Relaxed structures: amorphous SiO2/HfO2 with an oxide layer of 75% Ge and 25% Ho

Each slab has the added oxide between SiO2 below and HfO2 above. Learned potentials melted, quenched and relaxed it. DFT then relaxed only its middle, for up to 12 steps.

A slab (Ge6Hf24Ho2O111Si24), relaxed in r2SCAN:
167
Lattice="10.5 0 0 0 10.5 0 0 0 29" pbc="T T F"
O 3.506 0.895 5.06
O 6.03 0.002 5.187
O 0.724 1.404 5.21
O 8.492 1.073 5.288
O 3.828 8.836 5.499
Si 4.524 10.298 5.723
Si 2.151 1.126 5.943
Si 7.138 0.727 6.133
Si 9.848 1.529 6.067
O 7.426 4.479 6.116
O 1.508 7.546 6.06
O 4.62 3.964 6.172
O 1.972 4.996 6.269
O 9.909 5.659 6.35
O 9.697 3.078 6.474
Si 2.565 8.672 6.543
O 6.497 2.115 6.703
Si 0.924 6.165 6.734
O 1.912 10.171 6.665
O 2.488 2.455 6.839
Si 6.124 3.7 6.775
Si 3.104 3.962 6.839
Si 8.919 4.444 6.822
O 7.571 10.186 7.316
O 4.598 0.019 7.361
O 9.974 0.565 7.38
O 3.237 8.404 8.018
Si 8.942 10.105 8.198
O 6.092 4.233 8.318
O 3.309 4.565 8.304
O 0.801 6.593 8.303
O 8.658 4.427 8.441
O 9.435 8.549 8.433
Si 4.135 9.627 8.646
Si 4.652 4.003 9.111
O 4.571 2.39 9.334
Si 0.151 7.802 9.297
O 3.237 0.136 9.541
O 5.277 8.978 9.623
O 8.921 0.225 9.705
O 9.98 2.87 9.784
Si 8.696 3.846 9.926
O 2.103 2.538 9.955
O 0.596 9.245 10.087
Si 3.416 1.61 10.156
O 4.555 4.684 10.524
O 7.489 2.987 10.596
O 0.142 6.846 10.589
Si 0.738 2.754 10.751
Si 10.08 10.362 10.779
O 8.931 5.048 10.997
O 5.847 6.787 11.161
Si 5.498 8.389 11.158
O 0.481 1.2 11.401
O 0.777 4.188 11.575
Si 10.352 5.59 11.563
O 3.619 1.499 11.749
Si 5.242 5.428 11.761
O 4.004 8.481 11.845
O 6.622 9.076 12.041
Si 7.098 3.026 12.192
O 9.473 9.935 12.198
O 6.329 4.433 12.43
O 6.284 1.672 12.585
O 4.068 5.575 12.865
O 10.356 6.322 13.005
O 8.473 3.135 13.073
Ge 4.596 1.43 13.191
O 1.815 8.757 13.441
Ge 3.625 8.834 13.498
Ho 0.617 0.139 13.561
Ho 7.804 9.325 13.78
O 4.567 10.299 13.849
O 4.606 2.879 14.146
Ge 0.486 7.563 14.103
O 2.166 4.07 14.25
Ge 3.902 4.465 14.206
O 2.413 1.274 14.281
O 0.184 2.201 14.355
O 9.985 8.945 14.474
Ge 9.088 2.921 14.685
O 3.877 7.69 14.729
Si 1.746 2.6 14.88
O 8.229 1.467 15.213
O 7.547 7.773 15.222
O 0.948 6.593 15.408
O 4.657 5.191 15.582
O 9.556 4.242 15.68
O 6.73 10 15.807
Ge 4.206 6.783 16.204
Si 7.12 0.997 16.388
O 1.707 3.003 16.442
O 5.877 1.962 16.513
Si 6.844 8.43 16.504
Hf 0.719 4.966 16.586
O 5.472 7.697 16.918
O 2.852 6.387 17.213
O 7.89 0.854 17.791
O 7.574 8.767 17.938
O 0.24 6.292 18.043
O 7.797 6.09 18.078
O 3.662 1.236 18.242
O 3.405 8.992 18.2
O 0.259 1.239 18.316
O 0.206 3.795 18.262
O 3.691 3.776 18.303
O 0.243 8.847 18.324
Hf 5.318 2.503 18.412
O 7.277 3.391 18.452
Hf 2.016 2.319 18.635
Hf 1.945 7.76 18.586
Hf 9.072 7.453 18.66
Hf 9.048 2.319 18.77
O 5.715 0.88 19.558
O 5.486 6.043 19.627
Hf 7.244 5.046 19.687
Hf 3.833 10.195 19.7
Hf 7.218 10.042 19.771
Hf 0.262 10.273 19.823
Hf 0.304 5.025 19.91
Hf 3.877 5.022 19.879
O 2.103 6.144 19.855
O 2.024 0.831 20.049
O 8.932 0.869 20.116
O 9.129 6.179 20.205
O 8.939 8.83 20.228
O 1.919 3.571 20.27
O 5.423 3.566 20.27
O 9.121 3.634 20.298
O 1.956 8.838 20.315
O 5.551 8.995 20.283
O 0.265 4.767 21.93
O 3.75 4.768 21.931
O 7.255 4.767 21.927
O 0.264 10.018 21.934
O 3.759 10.016 21.938
O 7.263 10.017 21.94
O 0.265 2.241 22.133
O 3.762 2.24 22.131
O 7.266 2.242 22.128
O 0.258 7.492 22.126
O 3.758 7.492 22.132
O 7.259 7.491 22.123
Hf 2.013 3.358 22.419
Hf 5.512 3.357 22.412
Hf 9.016 3.356 22.415
Hf 2.008 8.609 22.419
Hf 5.51 8.609 22.422
Hf 9.01 8.609 22.418
Hf 0.264 0.77 23.522
Hf 3.764 0.771 23.522
Hf 7.265 0.774 23.522
Hf 0.258 6.023 23.516
Hf 3.756 6.019 23.516
Hf 7.257 6.021 23.511
O 2.015 1.921 23.949
O 5.516 1.921 23.942
O 9.014 1.921 23.949
O 2.009 4.729 23.893
O 5.505 4.728 23.881
O 9.009 4.73 23.882
O 2.005 7.171 23.946
O 5.51 7.168 23.944
O 9.006 7.171 23.943
O 2.011 9.978 23.894
O 5.513 9.979 23.895
O 9.017 9.978 23.892

A slab (Ge6Hf24Ho2O111Si24), relaxed in r2SCAN:
167
Lattice="10.5 0 0 0 10.5 0 0 0 29" pbc="T T F"
O 4.682 3.587 5.221
O 3.889 1.062 5.305
O 7.399 4.626 5.333
O 5.248 6.187 5.299
O 4.439 8.883 5.395
O 0.279 1.008 5.738
O 2.062 2.992 5.658
Si 5.783 4.693 5.716
Si 3.622 2.554 5.944
O 9.86 3.636 5.909
O 8.658 9.953 5.994
O 9.553 6.292 6.067
Si 5.192 7.603 6.093
Si 4.602 10.347 6.102
Si 0.587 2.57 6.23
Si 8.778 4.847 6.234
O 6.201 0.14 6.27
O 6.732 8.081 6.37
O 0.325 8.695 6.505
Si 10.162 10.208 6.535
Si 7.301 9.563 6.773
Si 10.303 7.266 7.159
O 5.727 4.439 7.309
O 4.367 7.405 7.464
O 3.867 2.398 7.564
O 4.069 10.345 7.648
O 0.714 2.523 7.845
O 8.222 4.952 7.78
O 1.017 6.368 7.775
O 10.142 0.188 8.089
O 9.318 7.638 8.403
O 7.586 9.566 8.375
Si 6.739 4.906 8.466
Si 4.22 1.172 8.59
Si 10.347 1.604 8.857
Si 4.479 6.776 8.937
O 5.831 1.413 9
O 8.725 2.037 9.09
O 5.955 6.151 9.134
O 3.192 5.794 9.156
Si 1.639 6.249 9.342
Si 8.49 8.659 9.364
O 6.829 3.763 9.595
Si 7.165 2.175 9.657
O 3.294 1.119 9.858
O 4.344 8.004 10.005
O 0.6 1.382 10.236
O 0.778 5.279 10.335
O 9.452 9.523 10.256
O 1.806 7.572 10.413
O 7.555 7.842 10.431
Si 3.217 8.142 11.141
O 7.142 1.757 11.222
Si 3.323 0.694 11.408
O 2.685 9.664 11.452
Si 0.671 1.752 11.824
Si 1.006 4.643 11.831
Ho 0.262 9.226 11.799
O 4.81 0.637 11.944
O 0.165 3.278 11.92
O 2.6 4.393 11.982
Si 7.538 8.303 11.989
O 2.284 1.658 12.145
O 7.072 9.831 12.123
Si 6.405 0.772 12.261
O 3.799 7.554 12.518
O 10.436 0.639 12.672
O 9.004 8.088 12.664
O 5.06 5.316 12.774
O 6.481 7.439 12.837
O 0.536 5.473 13.195
Ge 3.725 4.384 13.326
Si 5.076 6.849 13.313
O 1.115 8.328 13.595
O 6.547 1.273 13.776
O 4.304 2.87 13.866
O 2.806 5.215 14.629
Ho 9.604 7.382 14.633
O 2.098 0.599 14.684
O 0.941 3.379 14.725
Si 1.189 4.984 14.665
Ge 5.666 2.293 14.866
O 4.94 6.819 14.904
Ge 1.706 9.375 14.861
O 6.828 3.548 15.257
O 3.167 8.682 15.427
Ge 1.39 1.919 15.586
O 8.01 6.051 15.57
O 0.075 9.195 15.642
O 0.517 5.976 15.742
O 8.123 8.721 15.743
Ge 9.16 10.213 16.109
O 7.858 0.871 16.21
O 4.8 1.649 16.18
O 10.418 1.226 16.282
Ge 7.599 4.548 16.427
Hf 3.732 7.137 16.517
Hf 7.294 7.357 17.05
O 2.141 2.366 17.104
O 9.029 4.242 17.384
O 5.341 7.914 17.353
O 6.385 5.355 17.503
O 2.076 7.908 17.542
O 2.52 5.421 17.62
O 9.311 7.294 17.739
O 2.265 0.028 17.925
Hf 3.981 1.154 17.917
Hf 0.693 6.544 17.918
O 9.365 10.097 17.901
O 5.695 10.486 17.996
Hf 7.477 1.003 18.167
Hf 0.512 1.184 18.338
O 6.585 2.712 18.371
O 9.141 1.966 18.903
O 4.046 2.857 18.95
O 7.332 7.932 19.044
Hf 2.494 4.124 19.164
Hf 9.415 3.867 19.336
Hf 5.825 4.259 19.285
Hf 2.285 9.032 19.348
O 0.896 2.822 19.365
Hf 9.222 8.762 19.405
Hf 5.551 8.988 19.359
O 0.515 5.239 19.545
O 0.557 7.852 19.541
O 3.92 7.94 19.543
O 3.997 0.003 19.813
O 4.109 5.205 19.85
O 7.664 4.911 19.858
O 7.61 10.322 19.851
O 0.526 10.376 19.858
O 2.32 3.974 21.463
O 5.818 3.974 21.462
O 9.313 3.976 21.465
O 2.329 9.224 21.459
O 5.83 9.224 21.464
O 9.325 9.226 21.46
O 2.322 1.254 21.653
O 5.823 1.252 21.66
O 9.322 1.256 21.657
O 2.323 6.503 21.657
O 5.825 6.503 21.659
O 9.324 6.504 21.658
Hf 0.572 0.141 21.939
Hf 4.072 0.14 21.943
Hf 7.573 0.139 21.946
Hf 0.572 5.39 21.946
Hf 4.073 5.39 21.944
Hf 7.572 5.389 21.947
Hf 2.319 2.725 23.046
Hf 5.819 2.727 23.048
Hf 9.319 2.726 23.05
Hf 2.326 7.978 23.045
Hf 5.827 7.977 23.049
Hf 9.326 7.977 23.047
O 0.565 4.021 23.419
O 4.068 4.024 23.42
O 7.563 4.021 23.423
O 0.575 9.273 23.412
O 4.077 9.275 23.42
O 7.578 9.273 23.422
O 0.571 1.578 23.47
O 4.067 1.582 23.469
O 7.571 1.579 23.474
O 0.576 6.831 23.473
O 4.075 6.833 23.469
O 7.577 6.829 23.474

A slab (Ge6Hf24Ho2O111Si24), relaxed in r2SCAN:
167
Lattice="10.5 0 0 0 10.5 0 0 0 29" pbc="T T F"
O 6.337 0.711 5.227
O 6.951 3.549 5.157
O 4.456 2.57 5.528
O 8.089 6.135 5.483
O 9.718 8.455 5.54
Si 6.037 2.273 5.669
O 7.079 8.586 5.71
O 1.895 8.942 5.692
O 0.237 0.528 5.834
Si 7.242 4.876 6.13
Si 8.378 7.651 6.075
Si 0.393 9.435 6.133
Si 6.135 9.835 6.149
O 2.039 2.406 6.165
O 3.613 6.975 6.219
O 4.548 9.423 6.199
O 5.799 5.492 6.523
Si 3.227 8.515 6.547
Si 0.662 1.818 6.74
O 9.952 2.892 6.655
Si 3.451 2.865 6.784
O 3.433 4.455 7.066
Si 4.321 5.8 7.089
O 6.229 2.314 7.267
O 8.01 4.345 7.474
O 6.647 10.227 7.646
O 8.595 7.397 7.663
O 0.296 9.447 7.747
Si 8.977 3.139 7.938
O 2.76 8.645 8.121
O 3.767 2.085 8.201
Si 6.831 1.205 8.267
O 0.946 1.65 8.351
O 8.358 1.677 8.369
O 4.397 6.359 8.586
Si 1.286 8.733 8.808
O 0.512 7.299 8.985
Si 9.36 7.224 9.099
O 9.951 3.521 9.178
O 5.919 1.32 9.598
Si 0.721 2.643 9.616
O 8.896 5.797 9.641
Si 4.383 1.826 9.697
O 1.879 3.729 9.977
O 6.296 5.435 10.075
Si 4.937 6.268 10.087
O 1.218 9.597 10.139
O 8.877 8.319 10.202
O 3.554 0.712 10.553
O 4.305 3.15 10.636
Si 7.796 5.123 10.608
O 5.264 7.712 10.717
O 0.576 1.658 10.895
O 7.893 3.55 10.868
O 3.694 5.619 10.916
Si 3.07 4.137 10.997
Si 0.658 0.082 11.29
Si 8.642 8.951 11.685
O 7.055 9.381 11.738
O 9.673 10.209 11.777
Si 5.694 8.555 12.013
Si 3.398 0.19 12.085
O 8.068 5.745 12.084
O 4.413 9.471 12.356
O 1.834 10.375 12.406
O 2.469 4.045 12.503
Ho 8.059 3.537 12.96
O 8.92 8.053 12.989
O 3.782 1.346 13.158
O 5.988 7.541 13.305
O 7.47 1.679 13.822
Hf 8.187 6.491 13.96
Si 2.237 3.994 14.078
O 6.774 4.918 14.106
O 9.414 4.794 14.291
O 1.464 2.554 14.424
Ge 3.346 1.691 14.794
O 1.629 5.284 14.777
O 3.639 3.509 14.851
Si 5.525 7.544 14.905
O 5.041 9.084 15.089
O 9.719 1.222 15.426
Ge 7.996 1.611 15.43
O 4.578 6.381 15.398
O 4.903 1.431 15.626
O 6.998 7.306 15.638
Ho 5.52 4.435 15.651
O 9.454 6.981 15.762
Hf 0 5.236 15.89
O 2.276 0.816 15.956
Ge 0.7 1.863 16.092
O 7.496 3.124 16.205
Ge 5.439 10.37 16.156
O 7.22 0.153 16.265
O 0.532 3.474 16.806
Hf 8.285 7.375 17.354
O 4.489 9.92 17.569
O 8.819 5.294 17.731
O 0.852 6.042 17.745
O 9.286 9.11 17.741
O 0.783 1.116 17.806
O 6.061 4.893 17.782
O 8.813 1.767 18.06
O 1.71 8.646 18.127
O 6.762 8.705 18.064
Hf 2.538 0.067 18.197
O 6.327 1.75 18.208
O 3.308 2.082 18.209
Hf 7.648 3.505 18.256
O 3.198 5.175 18.259
Hf 7.774 0.044 18.389
Ge 2.256 6.91 18.483
Ge 2.705 3.599 18.863
O 3.907 7.295 19.055
Hf 10.151 5.426 19.406
O 9.208 7.197 19.411
Hf 5.263 8.811 19.442
Hf 10.437 8.885 19.434
Hf 10.259 1.768 19.468
Hf 5.135 5.37 19.476
Hf 4.976 1.735 19.607
O 9.226 3.624 19.663
O 1.219 3.549 19.777
O 3.872 10.497 19.797
O 9.211 0.011 19.859
O 1.254 0.077 19.934
O 6.456 0 19.991
O 6.49 3.67 19.986
O 1.262 6.938 19.998
O 6.253 7.003 19.998
O 4.004 3.6 20.056
O 0.062 1.806 21.617
O 5.31 1.807 21.623
O 0.062 5.307 21.618
O 5.311 5.306 21.624
O 0.062 8.806 21.619
O 5.312 8.806 21.623
O 2.589 1.801 21.819
O 7.837 1.802 21.819
O 2.589 5.302 21.817
O 7.838 5.302 21.818
O 2.59 8.802 21.815
O 7.84 8.801 21.819
Hf 1.477 0.051 22.102
Hf 6.726 0.05 22.108
Hf 1.476 3.551 22.102
Hf 6.725 3.552 22.107
Hf 1.476 7.051 22.101
Hf 6.725 7.051 22.107
Hf 4.062 1.8 23.208
Hf 9.314 1.801 23.203
Hf 4.061 5.301 23.207
Hf 9.313 5.301 23.204
Hf 4.061 8.8 23.206
Hf 9.314 8.8 23.205
O 0.109 0.055 23.575
O 2.917 0.051 23.63
O 5.357 0.053 23.58
O 8.169 0.051 23.631
O 0.109 3.553 23.574
O 2.916 3.552 23.629
O 5.357 3.553 23.581
O 8.169 3.552 23.629
O 0.109 7.054 23.576
O 2.916 7.051 23.629
O 5.357 7.054 23.581
O 8.168 7.05 23.632

A slab (Ge6Hf24Ho2O111Si24), relaxed in r2SCAN:
167
Lattice="10.5 0 0 0 10.5 0 0 0 29" pbc="T T F"
O 7.549 8.555 5.088
O 10.416 8.448 5.225
O 9.002 6.321 5.269
O 5.518 10.246 5.432
O 6.22 2.295 5.62
Si 8.935 7.883 5.629
O 3.552 1.296 5.73
O 8.865 1.651 5.813
O 2.268 9.375 5.841
O 2.024 6.709 5.882
O 0.997 1.225 5.958
O 0.493 4.634 6.028
Si 5.123 1.172 6.11
O 8.237 4.099 6.079
Si 1.264 8.144 6.129
Si 6.49 9.203 6.167
Si 7.66 2.62 6.332
Si 9.44 5.14 6.298
Si 2.34 0.419 6.364
Si 1.809 5.321 6.748
Si 10.136 1.412 6.783
O 5.609 8.139 7.022
O 3.163 4.462 7.051
O 8.773 8.165 7.238
O 7.305 10.165 7.215
O 9.89 0.076 7.661
O 5.156 1.197 7.748
O 0.75 8.021 7.678
O 10.246 2.674 7.811
O 9.471 5.821 7.775
O 7.465 2.416 7.936
Si 8.641 9.618 7.94
O 2.434 0.303 7.974
O 1.423 5.681 8.301
O 5.323 3.706 8.448
Si 4.047 4.688 8.443
O 4.529 6.225 8.454
Si 0.167 6.698 8.474
Si 5.025 7.752 8.498
Si 6.013 2.256 8.645
O 3.753 8.69 8.915
Si 2.894 10.026 9.328
Si 10.241 2.691 9.459
O 8.585 9.396 9.539
O 6.219 7.805 9.583
O 3.321 4.342 9.836
O 1.329 2.62 9.885
O 10.14 7.026 9.945
O 9.617 4.066 10.127
O 1.532 9.67 10.138
O 6.215 1.975 10.175
O 9.459 1.528 10.291
O 3.816 0.409 10.366
Si 2.191 3.681 10.741
Ge 9.232 8.29 10.701
Si 6.259 8.249 11.136
O 6.077 9.844 11.191
O 1.224 4.812 11.36
Si 10.199 4.358 11.64
Si 4.779 0.191 11.678
Si 6.272 2.609 11.662
O 7.791 7.937 11.7
Si 1.391 9.301 11.737
O 2.399 8.013 11.828
Si 9.12 1.754 11.906
O 5.604 4.071 11.898
O 5.107 7.496 11.968
O 10.323 8.745 11.975
O 7.796 2.709 12.081
O 2.918 3.043 12.093
O 5.315 1.548 12.42
O 10.277 2.867 12.389
O 9.524 5.514 12.529
Si 3.612 7.331 12.632
O 1.559 0.049 12.691
O 8.891 0.428 12.705
O 3.406 5.725 12.665
Ge 4.121 4.182 12.796
O 4.08 9.902 12.859
Ho 8.47 9.195 13.842
Ho 1.969 1.618 14.059
Ge 10.136 5.989 14.124
O 1.081 6.951 14.246
O 3.581 7.807 14.183
O 4.149 3.62 14.445
O 6.47 9.403 14.412
Hf 4.617 9.559 14.758
O 0.018 4.476 14.942
O 8.865 6.933 14.853
O 0.298 1.054 15.104
O 3.68 0.787 15.247
O 5.578 5.865 15.482
Hf 2.201 7.466 15.834
O 9.283 9.334 15.837
Ge 4.448 4.6 15.915
O 2.896 5.421 16.197
O 1.506 9.226 16.18
Ge 0.148 10.348 16.313
O 2.097 2.772 16.424
O 4.228 8.298 16.445
Hf 1.054 4.459 16.579
Ge 5.513 7.115 16.76
Hf 8.932 7.475 16.909
O 0.683 6.539 17.006
O 7.027 7.856 17.023
Hf 3.864 1.581 17.113
O 5.028 3.44 17.079
O 5.385 0.473 17.696
O 10.439 0.672 17.858
O 2.559 0.579 18.126
O 0.054 3.615 18.117
O 4.947 6.203 18.101
O 9.779 8.593 18.275
O 9.045 6.011 18.384
Hf 1.438 2.075 18.701
O 3.259 2.972 18.867
O 7.288 3.797 19.105
O 2.402 7.145 19.111
Hf 5.28 3.645 19.31
Hf 0.442 7.127 19.29
Hf 9.147 4.321 19.439
O 7.827 10.42 19.362
Hf 5.932 0.046 19.515
Hf 9.732 10.32 19.639
Hf 4.214 7.043 19.823
O 5.271 8.718 20.086
O 0.196 1.629 20.193
O 5.552 1.868 20.207
O 5.128 5.309 20.335
O 0.195 5.382 20.263
O 0.396 8.835 20.342
O 4.105 0.054 21.912
O 9.356 0.053 21.904
O 4.1 3.557 21.915
O 9.352 3.561 21.905
O 4.101 7.054 21.914
O 9.353 7.053 21.904
O 1.383 0.05 22.103
O 6.63 0.052 22.105
O 1.38 3.549 22.106
O 6.627 3.553 22.109
O 1.38 7.049 22.108
O 6.629 7.052 22.11
Hf 0.27 1.798 22.388
Hf 5.517 1.801 22.398
Hf 0.267 5.299 22.391
Hf 5.515 5.303 22.399
Hf 0.27 8.798 22.389
Hf 5.518 8.802 22.398
Hf 2.852 0.048 23.496
Hf 8.106 0.05 23.49
Hf 2.851 3.548 23.498
Hf 8.105 3.552 23.492
Hf 2.852 7.048 23.498
Hf 8.106 7.05 23.493
O 1.706 1.797 23.92
O 4.148 1.802 23.87
O 6.961 1.801 23.919
O 9.4 1.804 23.858
O 1.705 5.297 23.921
O 4.146 5.303 23.873
O 6.958 5.302 23.923
O 9.399 5.304 23.865
O 1.706 8.8 23.92
O 4.148 8.801 23.869
O 6.96 8.803 23.921
O 9.4 8.801 23.86

A slab (Ge6Hf24Ho2O111Si24), relaxed in r2SCAN:
167
Lattice="10.5 0 0 0 10.5 0 0 0 29" pbc="T T F"
O 5.884 4.93 5.168
O 6.747 2.186 5.254
O 7.482 9.965 5.32
O 4.007 6.961 5.452
O 6.456 7.503 5.466
O 4.28 2.982 5.617
O 2.395 1.121 5.736
O 2.08 8.963 5.66
Si 5.82 3.424 5.824
O 1.711 3.65 5.82
O 1.597 6.34 5.79
Si 5.43 6.338 5.895
Si 7.099 0.85 6.12
Si 2.645 7.499 6.142
Si 7.484 8.54 6.132
O 9.919 5.189 6.239
O 8.898 7.745 6.178
Si 2.865 2.581 6.257
Si 1.023 4.974 6.431
Si 1.762 10.338 6.491
O 0.201 0.15 6.82
O 5.765 0.5 7.02
O 8.332 1.097 7.14
Si 9.241 6.435 7.069
O 6.34 3.605 7.365
O 5.428 6.012 7.51
O 2.886 7.628 7.746
O 7.07 8.876 7.68
O 7.943 5.783 7.76
O 3.097 2.569 7.856
O 2.472 10.2 7.934
Si 9.657 0.679 7.951
O 1.308 4.886 8.033
Si 6.574 5.019 8.147
O 10.321 6.966 8.19
Si 6.027 9.979 8.271
O 10.076 2.051 8.745
Si 3.154 8.936 8.668
O 4.735 9.194 8.798
O 9.24 9.921 8.886
Si 3.109 2.531 9.453
O 6.438 0.334 9.613
Si 1.546 5.035 9.601
O 6.373 4.957 9.727
Si 0.204 6.85 9.761
O 1.952 1.516 9.924
O 1.845 6.613 9.925
O 4.503 2.046 10.074
O 2.678 3.995 10.076
Si 0.378 1.681 10.194
O 10.484 5.251 10.201
O 2.639 8.986 10.183
Si 9.427 9.565 10.454
O 10.109 8.078 10.589
Si 5.431 0.904 10.768
O 10.419 0.283 10.859
O 4.676 7.633 11.342
O 0.29 2.74 11.444
Si 3.692 8.865 11.415
Ho 5.724 5.881 11.525
O 8.23 9.537 11.503
O 4.537 10.26 11.483
O 6.182 1.572 12.06
O 2.731 8.769 12.73
Ge 1.168 2.279 12.894
O 4.534 4.864 12.93
O 1.478 0.581 12.996
O 7.243 6.781 12.96
O 2.766 2.925 13.06
O 8.758 4.6 13.416
Ho 8.29 8.737 13.418
Si 1.524 9.552 13.41
O 0.13 8.742 13.499
Si 3.715 3.952 13.923
Hf 5.853 1.46 13.967
Si 8.019 5.898 14.085
O 0.055 2.53 14.218
O 4.095 0.65 14.383
Ge 9.034 3.278 14.52
O 9.18 6.916 14.582
O 7.394 2.64 14.653
O 7.033 10.498 14.818
O 4.886 3.165 14.854
O 2.6 4.64 14.892
O 1.837 9.48 15.072
O 7.066 5.42 15.305
O 9.082 9.355 15.48
Hf 0.091 8.118 15.607
Ge 3.197 0.003 15.689
Si 8.089 10.462 16.116
O 9.177 3.879 16.185
O 3.33 6.853 16.233
O 9.132 1.2 16.258
Hf 6.411 3.821 16.344
Ge 2.237 5.487 16.333
O 0.568 6.121 16.299
O 4.411 9.434 16.337
O 2.559 0.997 16.942
O 8.379 7.436 17.06
Ge 4.09 8.027 17.251
Hf 9.202 5.693 17.407
O 0.718 8.548 17.44
O 7.047 2.156 17.453
O 7.482 10.017 17.577
O 5.058 4.162 17.691
Hf 9.155 2.444 17.777
O 2.294 4.531 17.752
O 7.546 4.708 18.006
O 5.649 7.689 18.023
O 0.405 1.39 18.532
O 10.134 4.152 18.605
Hf 7.919 8.217 18.826
O 3.199 8.287 18.78
Hf 2.577 1.014 18.913
O 4.51 0.803 18.977
Hf 6.475 0.967 19.108
O 9.601 6.883 19.109
Hf 0.782 8.075 19.323
Hf 1.367 4.454 19.446
Hf 5.963 4.633 19.38
O 8.641 1.412 19.491
O 9.579 9.371 19.649
O 4.303 5.766 19.821
Ge 10.145 0.525 19.872
Hf 4.825 7.557 19.874
O 2.154 2.697 20.018
O 6.559 2.808 20.04
O 1.62 6.33 20.037
O 6.84 6.565 19.959
O 6.785 9.601 20.01
O 1.558 10.009 19.987
O 0.398 1.006 21.674
O 5.65 1.003 21.676
O 0.395 4.493 21.684
O 5.645 4.493 21.678
O 0.397 7.992 21.674
O 5.648 7.993 21.672
O 2.923 0.996 21.865
O 8.173 1 21.872
O 2.919 4.492 21.878
O 8.171 4.497 21.881
O 2.919 7.99 21.863
O 8.17 7.998 21.869
Hf 1.803 2.743 22.164
Hf 7.055 2.747 22.166
Hf 1.803 6.24 22.163
Hf 7.055 6.246 22.161
Hf 1.807 9.744 22.151
Hf 7.058 9.748 22.159
Hf 4.389 0.993 23.256
Hf 9.642 0.997 23.259
Hf 4.39 4.491 23.261
Hf 9.639 4.495 23.267
Hf 4.388 7.991 23.251
Hf 9.639 7.996 23.256
O 0.431 2.743 23.638
O 5.679 2.745 23.635
O 0.429 6.248 23.635
O 5.679 6.245 23.628
O 0.431 9.748 23.618
O 5.678 9.744 23.623
O 3.24 2.739 23.69
O 8.491 2.746 23.695
O 3.24 6.246 23.687
O 8.489 6.251 23.689
O 3.24 9.741 23.676
O 8.492 9.747 23.687
